Relaxed structures: Fm-3m Al(110) on P4/mbm YB4(100)

5 cells of Al(110) on 2 of YB4(100), with [001] along [001]; the film is strained by +0.9% and +0.9% in the plane and −0.4% along its normal. The learned potential PET-MAD placed the film on the substrate, for up to three pairs of terminations. DFT then relaxed up to 6 Å on each side of the interface, with the rest of the substrate held and the rest of the film rigid, and the same atoms of each slab alone.

The interface (Al45B64Y16), relaxed in r2SCAN+rVV10:
125
Lattice="4.0133 0 0 0 14.1918 0 0 0 40.32" pbc="T T F"
Y 4.008 1.333 7.191
B 2.003 3.116 7.169
Y 4.008 8.429 7.191
B 2.003 10.212 7.169
B 2.005 4.752 7.999
B 2.007 6.424 7.965
B 2.005 11.848 7.999
B 2.007 13.519 7.965
B 0.814 3.529 8.348
B 3.195 3.53 8.349
B 0.814 10.625 8.348
B 3.195 10.625 8.349
B 2.003 2.279 8.741
B 2.003 9.374 8.741
B 2.002 0.596 9.026
B 2.002 7.691 9.026
B 2.005 3.784 9.637
Y 4.012 5.738 9.648
B 2.005 10.88 9.637
Y 4.012 12.834 9.648
Y 4.012 2.272 10.645
Y 4.012 9.368 10.645
B 2.007 0.262 10.72
B 2.007 7.358 10.72
B 2.007 4.177 11.313
B 2.007 11.273 11.313
B 2.006 5.851 11.683
B 2.006 12.947 11.683
B 0.811 0.001 11.944
B 3.203 0 11.945
B 0.811 7.097 11.944
B 3.203 7.096 11.945
B 2.007 1.249 12.217
B 2.007 8.345 12.217
B 2.007 2.929 12.563
B 2.007 10.025 12.563
Y 0 4.841 13.238
B 2.007 6.823 13.193
Y 0 11.937 13.238
B 2.007 13.919 13.193
Y 0 1.293 14.199
B 2.007 3.275 14.244
Y 0 8.389 14.199
B 2.007 10.371 14.244
B 2.007 6.477 14.874
B 2.007 13.573 14.874
B 2.007 4.798 15.211
B 2.007 11.881 15.218
B 0.814 3.548 15.485
B 3.2 3.548 15.485
B 0.815 10.629 15.498
B 3.199 10.629 15.498
B 2.007 2.305 15.75
B 2.007 9.388 15.774
B 2.007 0.623 16.075
B 2.007 7.71 16.141
B 2.007 3.832 16.722
B 2.007 10.902 16.741
Y 0 12.891 16.735
Y 0 5.806 16.784
B 2.007 0.261 17.733
Y 0.001 2.23 17.732
Y 0.001 9.327 17.83
B 2.007 7.374 17.855
B 2.007 4.174 18.402
B 2.007 11.263 18.42
B 2.007 12.96 18.693
B 2.007 5.85 18.784
B 0.814 0.028 18.991
B 3.201 0.028 18.991
B 0.811 7.088 19.121
B 3.204 7.088 19.121
B 2.007 1.25 19.268
B 2.007 8.353 19.44
B 2.008 2.899 19.538
B 2.008 10.066 19.666
Y 0.001 4.704 20.183
Y 0.001 12.026 20.182
B 2.007 13.929 20.171
B 2.007 6.728 20.342
Al 2.008 2.611 21.735
Al 2.008 10.662 21.996
Al 2.009 8.07 22.117
Al 2.008 13.693 22.23
Al 2.008 5.461 22.28
Al 0.002 1.093 23.348
Al 0.002 3.872 23.321
Al 0.002 9.459 23.416
Al 0.002 12.242 23.385
Al 0.002 6.73 23.579
Al 2.009 2.462 24.776
Al 2.009 10.92 24.887
Al 2.009 13.803 24.886
Al 2.009 5.236 24.978
Al 2.009 8.123 24.994
Al 0.003 1.018 26.257
Al 0.003 3.82 26.285
Al 0.003 6.683 26.342
Al 0.002 9.545 26.336
Al 0.002 12.374 26.26
Al 2.009 2.433 27.73
Al 2.009 5.271 27.73
Al 2.009 8.109 27.73
Al 2.009 10.948 27.73
Al 2.009 13.786 27.73
Al 0 1.011 29.159
Al 0 3.849 29.159
Al 0 6.687 29.159
Al 0 9.526 29.159
Al 0 12.364 29.159
Al 2.008 2.428 30.518
Al 2.008 5.267 30.518
Al 2.008 8.105 30.518
Al 2.008 10.943 30.518
Al 2.008 13.782 30.518
Al 0.001 1.001 31.986
Al 0.001 3.84 31.986
Al 0.001 6.678 31.986
Al 0.001 9.516 31.986
Al 0.001 12.355 31.986
Al 2.008 2.419 33.28
Al 2.008 5.257 33.28
Al 2.008 8.095 33.28
Al 2.008 10.934 33.28
Al 2.008 13.772 33.28

The strained slab of Fm-3m Al(110) alone (Al45), relaxed in r2SCAN+rVV10:
45
Lattice="4.0133 0 0 0 14.1918 0 0 0 25.6" pbc="T T F"
Al 2.015 2.435 7.162
Al 2.015 5.274 7.162
Al 2.015 8.112 7.162
Al 2.015 10.95 7.162
Al 2.015 13.789 7.162
Al 0.008 1.016 8.473
Al 0.008 3.855 8.473
Al 0.008 6.693 8.473
Al 0.008 9.531 8.473
Al 0.008 12.37 8.473
Al 2.015 2.436 9.953
Al 2.015 5.274 9.953
Al 2.015 8.113 9.953
Al 2.015 10.951 9.953
Al 2.015 13.79 9.953
Al 0.008 1.017 11.348
Al 0.008 3.856 11.348
Al 0.008 6.694 11.348
Al 0.009 9.533 11.348
Al 0.008 12.371 11.348
Al 2.015 2.438 12.794
Al 2.015 5.277 12.794
Al 2.015 8.115 12.794
Al 2.015 10.953 12.794
Al 2.015 13.792 12.794
Al 0.006 1.016 14.223
Al 0.006 3.855 14.223
Al 0.006 6.693 14.223
Al 0.006 9.531 14.223
Al 0.006 12.37 14.223
Al 2.014 2.434 15.582
Al 2.014 5.272 15.582
Al 2.014 8.111 15.582
Al 2.014 10.949 15.582
Al 2.014 13.787 15.582
Al 0.007 1.007 17.05
Al 0.007 3.845 17.05
Al 0.007 6.684 17.05
Al 0.007 9.522 17.05
Al 0.007 12.36 17.05
Al 2.014 2.424 18.344
Al 2.014 5.263 18.344
Al 2.014 8.101 18.344
Al 2.014 10.939 18.344
Al 2.014 13.778 18.344
